Relaxed structures from a DFT study of vanadium on W's site in free-standing monolayer WS2 (2H) under 4% biaxial tension

They can include metastable forms and reference structures, such as a clean host or a free molecule. Learned potentials proposed many of the starting structures, and made any amorphous part.

A slab (S72VW35, charge +2, net moment 5 μB), relaxed in r2SCAN+rVV10:
108
Lattice="19.7807 0 0 -9.8903 17.1306 0 0 0 19" pbc="T T F"
S -0.001 1.926 8.016
S 3.289 1.898 7.991
S 6.595 1.901 7.981
S 9.889 1.902 7.979
S 13.182 1.901 7.981
S 16.489 1.897 7.991
S -1.654 4.794 7.972
S 1.651 4.795 7.972
S 4.945 4.76 7.981
S 8.24 4.756 7.982
S 11.537 4.756 7.982
S 14.832 4.76 7.981
S -3.3 7.622 7.979
S -0.002 7.626 7.98
S 3.296 7.622 7.978
S 6.592 7.612 7.979
S 9.889 7.612 7.982
S 13.185 7.612 7.979
S -4.939 10.461 7.979
S -1.647 10.469 7.977
S 1.644 10.468 7.977
S 4.935 10.461 7.979
S 8.238 10.464 7.981
S 11.539 10.464 7.981
S -6.565 13.299 7.972
S -3.287 13.315 7.98
S -0.002 13.319 7.977
S 3.283 13.315 7.98
S 6.561 13.299 7.972
S 9.888 13.33 7.991
S -8.222 16.165 8.016
S -4.912 16.162 7.972
S -1.641 16.173 7.978
S 1.637 16.173 7.978
S 4.908 16.161 7.972
S 8.219 16.165 8.016
W 6.609 -0.002 9.5
W 9.889 -0.001 9.5
W 13.168 -0.002 9.5
W 4.937 2.849 9.5
W 14.841 2.849 9.5
W -1.659 2.92 9.5
W 1.656 2.921 9.5
W 8.244 2.852 9.5
W 11.533 2.852 9.5
W -0.002 5.723 9.5
W 3.304 5.723 9.5
W 6.593 5.713 9.5
W 9.889 5.708 9.5
W 13.184 5.713 9.5
W 16.473 5.722 9.5
W -1.652 8.573 9.5
W 1.648 8.573 9.5
W 4.944 8.563 9.5
W 8.237 8.561 9.5
W 11.54 8.561 9.5
W 14.833 8.563 9.5
W -3.292 11.412 9.5
W -0.002 11.418 9.5
W 3.288 11.412 9.5
W 6.584 11.404 9.5
W 9.888 11.427 9.5
W 13.193 11.404 9.5
W -8.19 14.233 9.5
W 8.186 14.232 9.5
W -4.934 14.266 9.5
W -1.641 14.271 9.5
W 1.638 14.271 9.5
W 4.93 14.266 9.5
W -6.532 17.103 9.5
W 6.528 17.103 9.5
V 9.888 17.128 9.5
S -0.001 1.926 10.984
S 3.289 1.898 11.009
S 6.595 1.901 11.019
S 9.889 1.902 11.021
S 13.182 1.901 11.019
S 16.489 1.898 11.009
S -1.654 4.794 11.028
S 1.651 4.795 11.028
S 4.945 4.76 11.019
S 8.24 4.756 11.018
S 11.538 4.756 11.018
S 14.832 4.76 11.019
S -3.3 7.622 11.021
S -0.002 7.626 11.02
S 3.296 7.622 11.022
S 6.592 7.612 11.021
S 9.889 7.612 11.018
S 13.185 7.612 11.021
S -4.939 10.461 11.022
S -1.647 10.469 11.023
S 1.644 10.468 11.023
S 4.935 10.461 11.022
S 8.238 10.464 11.019
S 11.539 10.464 11.019
S -6.565 13.299 11.028
S -3.287 13.315 11.02
S -0.002 13.319 11.023
S 3.283 13.315 11.02
S 6.561 13.299 11.028
S 9.889 13.33 11.009
S -8.222 16.165 10.984
S -4.912 16.162 11.028
S -1.641 16.173 11.022
S 1.637 16.173 11.022
S 4.908 16.162 11.028
S 8.219 16.165 10.984

A slab (S72VW35, charge +2, net moment 1 μB), relaxed in r2SCAN+rVV10:
108
Lattice="19.7807 0 0 -9.8903 17.1306 0 0 0 19" pbc="T T F"
S 0 1.905 8.014
S 3.286 1.897 7.984
S 6.59 1.901 7.982
S 9.891 1.904 7.983
S 13.191 1.901 7.982
S 16.495 1.897 7.984
S -1.647 4.775 7.98
S 1.647 4.774 7.98
S 4.942 4.756 7.982
S 8.241 4.757 7.983
S 11.54 4.757 7.983
S 14.839 4.756 7.982
S -3.298 7.616 7.981
S 0 7.622 7.98
S 3.298 7.616 7.981
S 6.594 7.613 7.983
S 9.891 7.615 7.983
S 13.186 7.613 7.983
S -4.943 10.466 7.981
S -1.648 10.469 7.982
S 1.648 10.469 7.982
S 4.943 10.466 7.981
S 8.242 10.473 7.982
S 11.539 10.472 7.982
S -6.578 13.316 7.98
S -3.289 13.319 7.981
S 0 13.323 7.982
S 3.289 13.319 7.981
S 6.579 13.316 7.98
S 9.891 13.336 7.984
S -8.24 16.178 8.014
S -4.931 16.169 7.98
S -1.645 16.178 7.981
S 1.646 16.178 7.982
S 4.931 16.169 7.98
S 8.241 16.178 8.014
V 0 0 9.499
W 9.89 0.001 9.501
W -1.643 2.874 9.5
W 1.643 2.874 9.5
W 4.939 2.851 9.5
W 8.24 2.854 9.5
W 11.541 2.854 9.5
W 14.842 2.851 9.5
W -3.297 5.715 9.5
W 0 5.723 9.5
W 3.298 5.715 9.5
W 6.592 5.708 9.5
W 9.89 5.71 9.5
W 13.189 5.708 9.5
W -4.946 8.564 9.5
W -1.649 8.567 9.5
W 1.649 8.567 9.5
W 4.946 8.564 9.5
W 8.243 8.567 9.5
W 11.538 8.567 9.5
W -6.589 11.417 9.5
W -3.295 11.418 9.5
W 0 11.42 9.501
W 3.295 11.418 9.5
W 6.59 11.417 9.5
W 9.89 11.427 9.5
W -8.222 14.27 9.5
W -4.933 14.268 9.5
W -1.646 14.274 9.501
W 1.646 14.275 9.501
W 4.934 14.268 9.5
W 8.223 14.27 9.5
W -6.579 17.116 9.5
W -3.292 17.128 9.5
W 3.292 17.128 9.501
W 6.58 17.116 9.5
S 0 1.904 10.985
S 3.286 1.897 11.015
S 6.59 1.901 11.018
S 9.891 1.904 11.018
S 13.191 1.901 11.019
S 16.496 1.897 11.015
S -1.647 4.775 11.02
S 1.647 4.774 11.02
S 4.942 4.756 11.018
S 8.241 4.757 11.017
S 11.54 4.757 11.017
S 14.839 4.756 11.018
S -3.298 7.616 11.019
S 0 7.621 11.02
S 3.298 7.616 11.019
S 6.594 7.613 11.017
S 9.89 7.615 11.017
S 13.186 7.613 11.018
S -4.943 10.466 11.019
S -1.648 10.468 11.019
S 1.648 10.468 11.019
S 4.943 10.466 11.019
S 8.242 10.473 11.018
S 11.538 10.473 11.018
S -6.579 13.316 11.02
S -3.29 13.319 11.02
S 0 13.323 11.019
S 3.29 13.319 11.02
S 6.579 13.316 11.02
S 9.891 13.336 11.015
S -8.24 16.178 10.985
S -4.932 16.169 11.02
S -1.646 16.178 11.02
S 1.646 16.178 11.02
S 4.932 16.169 11.02
S 8.241 16.178 10.985

A slab (S72VW35, charge +1), relaxed in r2SCAN+rVV10:
108
Lattice="19.7807 0 0 -9.8903 17.1306 0 0 0 19" pbc="T T F"
S 0.002 1.88 8.015
S 3.292 1.9 7.987
S 6.594 1.901 7.983
S 9.892 1.902 7.981
S 13.19 1.901 7.982
S 16.491 1.9 7.987
S -1.645 4.767 7.984
S 1.647 4.766 7.984
S 4.943 4.759 7.983
S 8.242 4.758 7.981
S 11.54 4.758 7.981
S 14.839 4.758 7.983
S -3.295 7.617 7.98
S 0.001 7.621 7.98
S 3.296 7.617 7.981
S 6.593 7.614 7.982
S 9.891 7.614 7.982
S 13.188 7.614 7.981
S -4.941 10.467 7.98
S -1.645 10.469 7.979
S 1.648 10.469 7.98
S 4.942 10.468 7.981
S 8.241 10.471 7.984
S 11.54 10.47 7.983
S -6.585 13.321 7.983
S -3.289 13.319 7.979
S 0.002 13.321 7.979
S 3.292 13.32 7.981
S 6.587 13.322 7.985
S 9.891 13.33 7.987
S -8.261 16.19 8.015
S -4.938 16.173 7.983
S -1.644 16.175 7.979
S 1.647 16.175 7.98
S 4.941 16.173 7.984
S 8.264 16.19 8.016
V 0.002 0 9.503
W -1.642 2.862 9.501
W 1.645 2.862 9.502
W 4.941 2.852 9.501
W 8.243 2.854 9.5
W 11.54 2.853 9.5
W 14.842 2.852 9.5
W -3.295 5.716 9.5
W 0.001 5.72 9.501
W 3.296 5.716 9.501
W 6.592 5.711 9.501
W 9.891 5.71 9.5
W 13.189 5.71 9.5
W -4.942 8.566 9.5
W -1.647 8.569 9.5
W 1.648 8.569 9.501
W 4.943 8.567 9.501
W 8.242 8.566 9.501
W 11.54 8.566 9.501
W -6.588 11.418 9.5
W -3.292 11.418 9.499
W 0.001 11.42 9.5
W 3.294 11.419 9.501
W 6.589 11.419 9.502
W 9.891 11.426 9.502
W -8.232 14.276 9.501
W -4.936 14.27 9.5
W -1.644 14.272 9.499
W 1.647 14.272 9.5
W 4.938 14.271 9.501
W 8.235 14.276 9.503
W -6.588 17.122 9.501
W -3.291 17.126 9.5
W 0.001 17.127 9.5
W 3.294 17.127 9.5
W 6.591 17.122 9.502
S 0.001 1.881 10.989
S 3.293 1.9 11.015
S 6.594 1.901 11.017
S 9.892 1.902 11.019
S 13.189 1.901 11.018
S 16.491 1.9 11.015
S -1.646 4.767 11.018
S 1.647 4.767 11.018
S 4.944 4.759 11.018
S 8.242 4.758 11.019
S 11.54 4.758 11.019
S 14.838 4.759 11.018
S -3.295 7.617 11.02
S 0 7.621 11.021
S 3.296 7.617 11.021
S 6.593 7.614 11.02
S 9.891 7.614 11.02
S 13.189 7.614 11.019
S -4.94 10.467 11.02
S -1.646 10.469 11.02
S 1.647 10.47 11.021
S 4.942 10.468 11.021
S 8.241 10.47 11.019
S 11.541 10.47 11.018
S -6.584 13.321 11.018
S -3.289 13.319 11.02
S 0.001 13.321 11.021
S 3.291 13.32 11.021
S 6.586 13.322 11.019
S 9.892 13.33 11.017
S -8.259 16.189 10.988
S -4.937 16.172 11.017
S -1.644 16.175 11.019
S 1.647 16.176 11.02
S 4.94 16.173 11.018
S 8.264 16.191 10.989

A slab (S72VW35, charge +1, net moment 2 μB), relaxed in r2SCAN+rVV10:
108
Lattice="19.7807 0 0 -9.8903 17.1306 0 0 0 19" pbc="T T F"
S 0 1.907 8.012
S 3.286 1.896 7.983
S 6.59 1.901 7.98
S 9.891 1.904 7.981
S 13.191 1.901 7.98
S 16.496 1.896 7.983
S -1.647 4.775 7.978
S 1.648 4.775 7.979
S 4.942 4.755 7.981
S 8.241 4.757 7.982
S 11.54 4.757 7.982
S 14.839 4.755 7.98
S -3.298 7.616 7.979
S 0 7.621 7.978
S 3.298 7.616 7.98
S 6.595 7.612 7.982
S 9.891 7.614 7.982
S 13.186 7.612 7.981
S -4.943 10.465 7.979
S -1.648 10.468 7.98
S 1.648 10.468 7.98
S 4.943 10.465 7.979
S 8.243 10.472 7.98
S 11.538 10.472 7.98
S -6.578 13.315 7.978
S -3.289 13.318 7.978
S 0 13.322 7.98
S 3.289 13.318 7.978
S 6.578 13.315 7.978
S 9.891 13.336 7.983
S -8.237 16.175 8.012
S -4.93 16.168 7.978
S -1.645 16.177 7.979
S 1.645 16.177 7.979
S 4.93 16.168 7.978
S 8.238 16.176 8.012
V 0 -0.001 9.5
W 9.89 0.001 9.5
W -1.642 2.875 9.5
W 1.643 2.875 9.5
W 4.939 2.85 9.5
W 8.24 2.854 9.5
W 11.541 2.854 9.5
W 14.842 2.85 9.5
W -3.298 5.715 9.5
W 0 5.724 9.5
W 3.298 5.715 9.5
W 6.592 5.708 9.5
W 9.891 5.709 9.5
W 13.189 5.707 9.5
W -1.649 8.567 9.5
W 1.649 8.567 9.5
W 4.946 8.564 9.5
W 8.243 8.567 9.5
W 11.538 8.567 9.5
W 14.834 8.564 9.5
W -6.589 11.415 9.5
W -3.295 11.418 9.5
W 0 11.419 9.5
W 3.295 11.418 9.5
W 6.589 11.415 9.5
W 9.89 11.427 9.5
W -8.22 14.269 9.5
W -4.933 14.267 9.5
W -1.646 14.274 9.5
W 1.646 14.274 9.5
W 4.933 14.267 9.5
W 8.221 14.269 9.5
W -6.578 17.114 9.5
W -3.291 17.128 9.5
W 3.291 17.128 9.5
W 6.578 17.114 9.5
S 0 1.907 10.988
S 3.286 1.896 11.017
S 6.59 1.901 11.02
S 9.891 1.904 11.019
S 13.191 1.901 11.02
S 16.496 1.895 11.017
S -1.647 4.775 11.022
S 1.648 4.775 11.022
S 4.942 4.755 11.02
S 8.241 4.757 11.019
S 11.54 4.757 11.018
S 14.839 4.755 11.02
S -3.298 7.616 11.021
S 0 7.622 11.022
S 3.298 7.616 11.021
S 6.595 7.612 11.019
S 9.891 7.614 11.019
S 13.186 7.612 11.019
S -4.943 10.465 11.021
S -1.648 10.468 11.02
S 1.648 10.468 11.02
S 4.943 10.465 11.021
S 8.243 10.472 11.02
S 11.538 10.472 11.02
S -6.578 13.315 11.022
S -3.289 13.318 11.022
S 0 13.322 11.02
S 3.289 13.318 11.022
S 6.578 13.315 11.022
S 9.891 13.336 11.017
S -8.237 16.175 10.988
S -4.93 16.168 11.022
S -1.645 16.177 11.021
S 1.645 16.177 11.021
S 4.93 16.168 11.021
S 8.238 16.176 10.988

A slab (S72VW35, net moment 1 μB), relaxed in r2SCAN+rVV10:
108
Lattice="19.7807 0 0 -9.8903 17.1306 0 0 0 19" pbc="T T F"
S 0.002 1.893 8.01
S 3.29 1.899 7.985
S 6.593 1.902 7.981
S 9.891 1.903 7.979
S 13.189 1.902 7.979
S 16.493 1.899 7.984
S -1.647 4.772 7.981
S 1.648 4.771 7.981
S 4.944 4.758 7.981
S 8.242 4.758 7.979
S 11.539 4.758 7.979
S 14.838 4.758 7.98
S -3.296 7.618 7.978
S 0 7.622 7.977
S 3.297 7.618 7.979
S 6.593 7.613 7.98
S 9.89 7.614 7.979
S 13.187 7.614 7.979
S -4.941 10.467 7.978
S -1.646 10.469 7.977
S 1.647 10.469 7.977
S 4.942 10.466 7.978
S 8.242 10.47 7.98
S 11.539 10.47 7.98
S -6.582 13.318 7.981
S -3.289 13.319 7.977
S 0 13.321 7.977
S 3.29 13.319 7.976
S 6.583 13.318 7.98
S 9.891 13.332 7.984
S -8.251 16.184 8.011
S -4.935 16.172 7.981
S -1.645 16.176 7.978
S 1.645 16.176 7.977
S 4.935 16.171 7.979
S 8.252 16.184 8.01
V 0.001 -0.001 9.501
W -1.641 2.869 9.5
W 1.644 2.868 9.501
W 4.94 2.852 9.501
W 8.242 2.854 9.501
W 11.54 2.854 9.5
W 14.842 2.852 9.499
W -3.298 5.717 9.5
W 0 5.723 9.501
W 3.298 5.717 9.501
W 6.593 5.71 9.501
W 9.89 5.71 9.5
W 13.189 5.71 9.5
W -4.943 8.566 9.5
W -1.647 8.569 9.5
W 1.648 8.569 9.5
W 4.944 8.566 9.5
W 8.242 8.566 9.501
W 11.539 8.566 9.5
W -6.588 11.416 9.5
W -3.292 11.418 9.5
W 0 11.42 9.5
W 3.293 11.419 9.5
W 6.588 11.416 9.5
W 9.89 11.427 9.501
W -8.227 14.274 9.501
W -4.934 14.269 9.5
W -1.644 14.272 9.5
W 1.646 14.272 9.499
W 4.935 14.269 9.499
W 8.228 14.274 9.5
W -6.585 17.119 9.501
W -3.29 17.127 9.501
W 0 17.128 9.5
W 3.291 17.128 9.499
W 6.585 17.118 9.499
S 0.001 1.893 10.991
S 3.29 1.899 11.018
S 6.593 1.902 11.021
S 9.891 1.903 11.021
S 13.189 1.902 11.019
S 16.492 1.898 11.016
S -1.647 4.771 11.02
S 1.648 4.771 11.021
S 4.944 4.758 11.021
S 8.242 4.758 11.022
S 11.54 4.758 11.021
S 14.837 4.758 11.02
S -3.296 7.618 11.022
S 0 7.623 11.024
S 3.297 7.618 11.023
S 6.593 7.614 11.022
S 9.891 7.614 11.022
S 13.188 7.613 11.021
S -4.941 10.466 11.022
S -1.646 10.47 11.023
S 1.647 10.47 11.023
S 4.941 10.467 11.022
S 8.241 10.47 11.02
S 11.54 10.47 11.02
S -6.581 13.318 11.02
S -3.288 13.319 11.023
S 0.001 13.322 11.022
S 3.29 13.319 11.023
S 6.583 13.318 11.019
S 9.891 13.332 11.017
S -8.251 16.184 10.991
S -4.934 16.171 11.021
S -1.644 16.176 11.022
S 1.645 16.176 11.021
S 4.934 16.171 11.019
S 8.251 16.184 10.991

A slab (S72VW35, charge +1), relaxed in HSE06:
108
Lattice="19.7116 0 0 -9.8558 17.0708 0 0 0 19" pbc="T T F"
S 0.003 1.867 8.025
S 3.281 1.894 7.996
S 6.57 1.895 7.991
S 9.855 1.897 7.984
S 13.141 1.896 7.984
S 16.433 1.894 7.989
S 1.641 4.749 7.992
S 4.926 4.742 7.992
S 8.212 4.742 7.988
S 11.498 4.743 7.985
S 14.786 4.744 7.986
S -1.64 4.75 7.989
S -3.284 7.591 7.984
S 0 7.595 7.985
S 3.285 7.59 7.987
S 6.57 7.587 7.989
S 9.855 7.588 7.988
S 13.141 7.588 7.986
S -4.925 10.431 7.986
S -1.641 10.433 7.983
S 1.641 10.432 7.983
S 4.924 10.43 7.986
S 8.212 10.433 7.99
S 11.499 10.434 7.99
S -6.562 13.275 7.992
S -3.279 13.273 7.985
S 0 13.275 7.982
S 3.279 13.272 7.982
S 6.564 13.274 7.989
S 9.857 13.283 7.994
S -8.237 16.137 8.028
S -4.922 16.117 7.992
S -1.641 16.12 7.985
S 1.639 16.119 7.981
S 4.923 16.116 7.985
S 8.241 16.137 8.024
V 0.002 0 9.503
W 4.923 2.842 9.505
W 8.214 2.844 9.502
W 11.499 2.844 9.498
W 14.789 2.842 9.497
W -1.637 2.852 9.501
W 1.639 2.851 9.505
W -3.285 5.696 9.499
W 0 5.7 9.502
W 3.284 5.696 9.504
W 6.569 5.691 9.504
W 9.856 5.69 9.502
W 13.142 5.691 9.499
W -4.926 8.537 9.5
W -1.642 8.54 9.5
W 1.642 8.54 9.501
W 4.925 8.537 9.503
W 8.212 8.536 9.503
W 11.499 8.536 9.502
W -6.565 11.378 9.503
W -3.281 11.379 9.5
W 0 11.38 9.499
W 3.281 11.379 9.5
W 6.565 11.378 9.502
W 9.855 11.386 9.504
W -8.205 14.227 9.505
W -4.919 14.22 9.503
W -1.639 14.222 9.5
W 1.64 14.223 9.497
W 4.919 14.221 9.498
W 8.206 14.227 9.502
W -6.567 17.063 9.506
W -3.28 17.067 9.503
W 0.001 17.068 9.498
W 3.281 17.067 9.496
W 6.568 17.063 9.498
S -0.001 1.867 10.98
S 3.281 1.894 11.015
S 6.573 1.894 11.017
S 9.858 1.895 11.014
S 13.142 1.894 11.01
S 16.43 1.894 11.008
S 4.926 4.743 11.018
S 8.214 4.741 11.017
S 11.5 4.741 11.014
S 14.785 4.742 11.012
S -1.642 4.75 11.013
S 1.639 4.751 11.016
S -3.285 7.591 11.016
S -0.001 7.596 11.017
S 3.283 7.592 11.019
S 6.57 7.588 11.019
S 9.856 7.587 11.017
S 13.142 7.587 11.016
S -4.923 10.43 11.017
S -1.64 10.433 11.016
S 1.641 10.434 11.017
S 4.923 10.432 11.017
S 8.211 10.433 11.016
S 11.5 10.432 11.016
S -6.561 13.274 11.015
S -3.276 13.272 11.017
S 0.001 13.275 11.015
S 3.278 13.274 11.014
S 6.561 13.276 11.013
S 9.855 13.283 11.013
S -8.239 16.137 10.982
S -4.92 16.115 11.016
S -1.637 16.119 11.016
S 1.641 16.119 11.013
S 4.921 16.117 11.009
S 8.238 16.138 10.978

A slab (S72VW35, net moment 1 μB), relaxed in HSE06:
108
Lattice="19.7116 0 0 -9.8558 17.0708 0 0 0 19" pbc="T T F"
S 0.001 1.91 8.017
S 3.275 1.891 7.99
S 6.57 1.896 7.985
S 9.856 1.898 7.983
S 13.142 1.897 7.983
S 16.438 1.89 7.988
S 4.927 4.741 7.985
S 8.213 4.742 7.984
S 11.498 4.742 7.983
S 14.784 4.741 7.984
S -1.644 4.765 7.985
S 1.644 4.764 7.986
S -3.286 7.593 7.982
S 0 7.6 7.981
S 3.286 7.593 7.982
S 6.571 7.587 7.984
S 9.855 7.587 7.984
S 13.14 7.587 7.984
S -4.923 10.428 7.982
S -1.641 10.433 7.981
S 1.641 10.433 7.981
S 4.923 10.428 7.982
S 8.213 10.433 7.985
S 11.498 10.433 7.985
S -6.552 13.265 7.986
S -3.274 13.27 7.981
S 0 13.275 7.981
S 3.274 13.271 7.98
S 6.552 13.265 7.985
S 9.856 13.289 7.989
S -8.201 16.115 8.018
S -4.908 16.112 7.986
S -1.637 16.12 7.982
S 1.637 16.12 7.981
S 4.908 16.112 7.983
S 8.203 16.116 8.016
V 0.001 0 9.5
W 9.856 -0.001 9.5
W 13.131 -0.002 9.499
W 4.921 2.841 9.502
W 8.213 2.845 9.501
W 11.499 2.845 9.5
W 14.791 2.841 9.499
W -1.635 2.871 9.5
W 1.636 2.87 9.501
W -3.289 5.7 9.5
W 0 5.71 9.501
W 3.288 5.7 9.501
W 6.57 5.69 9.501
W 9.856 5.69 9.501
W 13.141 5.69 9.5
W -4.927 8.536 9.5
W -1.643 8.541 9.5
W 1.642 8.541 9.501
W 4.927 8.536 9.501
W 8.213 8.536 9.501
W 11.498 8.536 9.501
W -6.564 11.372 9.501
W -3.28 11.378 9.5
W 0 11.38 9.5
W 3.28 11.378 9.5
W 6.563 11.373 9.5
W 9.855 11.388 9.501
W -8.188 14.218 9.501
W -4.911 14.216 9.501
W -1.638 14.222 9.5
W 1.638 14.223 9.499
W 4.911 14.216 9.499
W 8.189 14.219 9.5
W -6.552 17.053 9.502
W -3.275 17.069 9.501
W 6.552 17.052 9.499
S 0 1.91 10.984
S 3.275 1.891 11.013
S 6.57 1.896 11.017
S 9.856 1.897 11.017
S 13.143 1.896 11.015
S 16.437 1.89 11.01
S 4.927 4.741 11.017
S 8.213 4.742 11.018
S 11.499 4.741 11.017
S 14.785 4.741 11.016
S -1.644 4.764 11.016
S 1.643 4.764 11.016
S -3.286 7.593 11.019
S 0 7.6 11.02
S 3.286 7.593 11.019
S 6.571 7.587 11.018
S 9.856 7.587 11.018
S 13.14 7.586 11.017
S -4.923 10.428 11.019
S -1.641 10.433 11.019
S 1.641 10.433 11.019
S 4.923 10.429 11.019
S 8.213 10.433 11.017
S 11.498 10.433 11.017
S -6.552 13.265 11.016
S -3.273 13.27 11.02
S 0.001 13.275 11.019
S 3.274 13.271 11.019
S 6.552 13.266 11.015
S 9.855 13.289 11.012
S -8.201 16.115 10.985
S -4.908 16.112 11.017
S -1.636 16.12 11.019
S 1.637 16.12 11.018
S 4.908 16.112 11.015
S 8.202 16.116 10.983

A slab (S72VW35, charge -1), relaxed in r2SCAN+rVV10:
108
Lattice="19.7807 0 0 -9.8903 17.1306 0 0 0 19" pbc="T T F"
S 0.001 1.874 8.003
S 3.29 1.899 7.981
S 6.591 1.901 7.981
S 9.89 1.902 7.979
S 13.191 1.901 7.979
S 16.491 1.899 7.979
S -1.645 4.758 7.978
S 1.645 4.758 7.979
S 4.941 4.756 7.981
S 8.24 4.757 7.98
S 11.54 4.758 7.979
S 14.839 4.757 7.979
S -3.295 7.614 7.978
S 0 7.615 7.979
S 3.295 7.613 7.979
S 6.592 7.614 7.98
S 9.89 7.615 7.98
S 13.188 7.614 7.979
S -4.944 10.469 7.978
S -1.648 10.469 7.978
S 1.648 10.468 7.978
S 4.944 10.469 7.978
S 8.241 10.472 7.98
S 11.539 10.472 7.98
S -6.592 13.326 7.978
S -3.296 13.323 7.979
S 0 13.322 7.977
S 3.296 13.322 7.977
S 6.593 13.326 7.977
S 9.891 13.331 7.979
S -8.268 16.193 8.003
S -4.947 16.176 7.979
S -1.649 16.177 7.978
S 1.648 16.177 7.977
S 4.947 16.175 7.976
S 8.268 16.193 8.002
V 0 0 9.5
W -1.644 2.856 9.5
W 1.645 2.855 9.502
W 4.941 2.852 9.502
W 8.241 2.853 9.501
W 11.54 2.853 9.499
W 14.841 2.852 9.499
W -3.293 5.711 9.5
W 0 5.712 9.501
W 3.293 5.711 9.502
W 6.591 5.709 9.501
W 9.89 5.71 9.5
W 13.189 5.709 9.5
W -4.943 8.566 9.5
W -1.648 8.566 9.5
W 1.647 8.566 9.501
W 4.943 8.566 9.501
W 8.241 8.567 9.5
W 11.539 8.567 9.5
W -6.591 11.422 9.5
W -3.295 11.42 9.5
W 0 11.42 9.5
W 3.295 11.42 9.499
W 6.59 11.423 9.5
W 9.89 11.426 9.5
W -8.24 14.277 9.501
W -4.943 14.274 9.501
W -1.647 14.274 9.5
W 1.648 14.274 9.499
W 4.944 14.274 9.499
W 8.24 14.277 9.5
W -6.595 17.126 9.502
W -3.297 17.126 9.501
W 0 17.128 9.5
W 3.298 17.126 9.499
W 6.594 17.126 9.499
S 0 1.873 10.999
S 3.29 1.899 11.022
S 6.591 1.9 11.022
S 9.891 1.901 11.021
S 13.191 1.9 11.02
S 16.491 1.899 11.02
S -1.645 4.758 11.023
S 1.645 4.758 11.024
S 4.942 4.757 11.022
S 8.241 4.757 11.022
S 11.54 4.757 11.021
S 14.839 4.757 11.02
S -3.295 7.614 11.022
S 0 7.615 11.023
S 3.295 7.614 11.023
S 6.592 7.614 11.021
S 9.89 7.615 11.021
S 13.188 7.614 11.021
S -4.944 10.469 11.022
S -1.647 10.469 11.022
S 1.648 10.469 11.022
S 4.944 10.47 11.022
S 8.241 10.472 11.021
S 11.539 10.472 11.021
S -6.592 13.326 11.023
S -3.295 13.322 11.022
S 0.001 13.323 11.022
S 3.296 13.323 11.021
S 6.592 13.327 11.021
S 9.89 13.331 11.021
S -8.269 16.193 10.999
S -4.947 16.176 11.024
S -1.648 16.177 11.022
S 1.649 16.176 11.021
S 4.947 16.175 11.021
S 8.268 16.193 10.997

A slab (S72VW35, charge -1, net moment 2 μB), relaxed in r2SCAN+rVV10:
108
Lattice="19.7807 0 0 -9.8903 17.1306 0 0 0 19" pbc="T T F"
S 0 1.908 8.017
S 3.29 1.899 7.985
S 6.592 1.9 7.983
S 9.889 1.903 7.98
S 13.186 1.9 7.982
S 16.49 1.899 7.984
S -1.65 4.779 7.982
S 1.648 4.778 7.983
S 4.942 4.759 7.984
S 8.24 4.757 7.981
S 11.538 4.757 7.98
S 14.837 4.759 7.982
S -3.297 7.62 7.978
S -0.001 7.625 7.979
S 3.295 7.62 7.979
S 6.592 7.612 7.981
S 9.889 7.613 7.98
S 13.186 7.612 7.981
S -4.94 10.464 7.978
S -1.647 10.469 7.978
S 1.645 10.469 7.978
S 4.937 10.464 7.978
S 8.239 10.468 7.983
S 11.54 10.468 7.983
S -6.578 13.312 7.982
S -3.287 13.316 7.979
S -0.001 13.32 7.978
S 3.285 13.316 7.978
S 6.576 13.311 7.981
S 9.89 13.329 7.984
S -8.237 16.174 8.018
S -4.928 16.168 7.982
S -1.643 16.174 7.978
S 1.641 16.174 7.977
S 4.926 16.168 7.98
S 8.237 16.174 8.016
W -1.654 2.88 9.5
W 1.653 2.88 9.501
W 4.937 2.85 9.501
W 8.241 2.854 9.5
W 11.538 2.854 9.499
W 14.842 2.85 9.499
W -3.299 5.722 9.5
W -0.001 5.727 9.501
W 3.296 5.722 9.501
W 6.592 5.709 9.501
W 9.889 5.709 9.5
W 13.187 5.709 9.5
W -4.944 8.566 9.5
W -1.649 8.571 9.5
W 1.647 8.571 9.501
W 4.942 8.565 9.501
W 8.241 8.564 9.501
W 11.538 8.564 9.5
W -6.584 11.412 9.5
W -3.292 11.416 9.5
W -0.001 11.419 9.5
W 3.29 11.416 9.5
W 6.581 11.412 9.5
W 9.889 11.427 9.5
W -8.224 14.257 9.5
W -4.931 14.266 9.5
W -1.643 14.271 9.5
W 1.641 14.271 9.499
W 4.929 14.266 9.499
W 8.222 14.257 9.5
V -9.891 17.128 9.501
W -6.57 17.121 9.501
W -3.286 17.123 9.501
W -0.001 17.127 9.499
W 3.284 17.123 9.499
W 6.568 17.12 9.499
S -0.001 1.908 10.984
S 3.29 1.899 11.017
S 6.593 1.9 11.018
S 9.89 1.902 11.019
S 13.186 1.9 11.016
S 16.489 1.898 11.015
S -1.651 4.779 11.019
S 1.648 4.778 11.02
S 4.942 4.759 11.019
S 8.241 4.757 11.02
S 11.539 4.757 11.019
S 14.836 4.758 11.017
S -3.298 7.62 11.022
S -0.001 7.626 11.022
S 3.295 7.62 11.023
S 6.593 7.612 11.02
S 9.889 7.613 11.02
S 13.186 7.612 11.019
S -4.94 10.464 11.022
S -1.647 10.469 11.022
S 1.645 10.469 11.022
S 4.937 10.464 11.022
S 8.238 10.468 11.018
S 11.54 10.468 11.017
S -6.577 13.312 11.019
S -3.286 13.316 11.021
S -0.001 13.32 11.022
S 3.285 13.316 11.021
S 6.575 13.312 11.018
S 9.889 13.329 11.017
S -8.238 16.174 10.984
S -4.928 16.168 11.019
S -1.643 16.173 11.022
S 1.641 16.174 11.021
S 4.925 16.168 11.018
S 8.236 16.174 10.983
